Relaxed surfaces of InP (P63mc)

Miller indices refer to the conventional cell with roughly a = 4.2 Å, c = 6.9 Å. A slab's termination, or an adsorbate's site, needn't be the most stable one. Unless it was free, the lattice is the bulk crystal's, which may come from another functional.

A (10-10) slab (12 In and 12 P atoms), relaxed in r2SCAN+rVV10 with the first 8 atoms held:
24
Lattice="4.1551 0 0 0 6.8196 0 0 0 33.5314" pbc="T T F"
P 2.078 2.552 14.367
In 2.078 6.818 14.367
In 0 3.409 15.566
P 0 5.962 15.566
P 0 2.552 17.965
In 0 6.818 17.965
In 2.078 3.409 19.165
P 2.078 5.962 19.165
P 2.078 2.717 6.926
In 2.078 0.396 7.69
In 0 3.352 8.264
P 0 5.956 8.378
P 0 2.569 10.733
In 0 0.014 10.814
In 2.078 3.385 11.954
P 2.078 5.947 11.977
P 2.078 2.537 21.554
In 2.078 6.795 21.577
In 0 3.424 22.718
P 0 5.979 22.799
P 0 2.546 25.153
In 0 6.761 25.267
In 2.078 3.806 25.842
P 2.078 6.127 26.606

A (11-20) slab (20 In and 20 P atoms), relaxed in r2SCAN+rVV10 with the first 8 atoms held:
40
Lattice="6.8196 0 0 0 7.1968 0 0 0 33.0378" pbc="T T F"
In 3.409 2.399 15.48
P 5.962 2.399 15.48
P 2.552 4.798 15.48
In 6.818 4.798 15.48
P 2.552 1.199 17.558
In 6.818 1.199 17.558
In 3.409 5.997 17.558
P 5.962 5.997 17.558
P 6.049 2.266 6.966
P 2.639 4.931 6.966
In 3.7 2.77 7.618
In 0.291 4.427 7.618
P 2.561 1.199 9.246
In 6.808 1.216 9.164
In 3.398 5.981 9.164
P 5.971 5.998 9.246
P 5.969 2.39 11.299
P 2.559 4.807 11.299
In 3.408 2.396 11.353
In 6.817 4.801 11.353
P 2.546 1.191 13.414
In 6.811 1.21 13.391
In 3.401 5.987 13.391
P 5.956 6.006 13.414
In 3.401 2.389 19.647
P 5.956 2.407 19.624
P 2.546 4.79 19.624
In 6.811 4.808 19.647
P 2.559 1.208 21.738
In 6.817 1.203 21.685
In 3.408 5.994 21.685
P 5.969 5.989 21.738
P 5.971 2.399 23.792
P 2.561 4.797 23.792
In 3.398 2.382 23.873
In 6.808 4.815 23.873
In 0.291 0.829 25.42
In 3.7 6.368 25.42
P 2.639 1.332 26.072
P 6.049 5.865 26.072
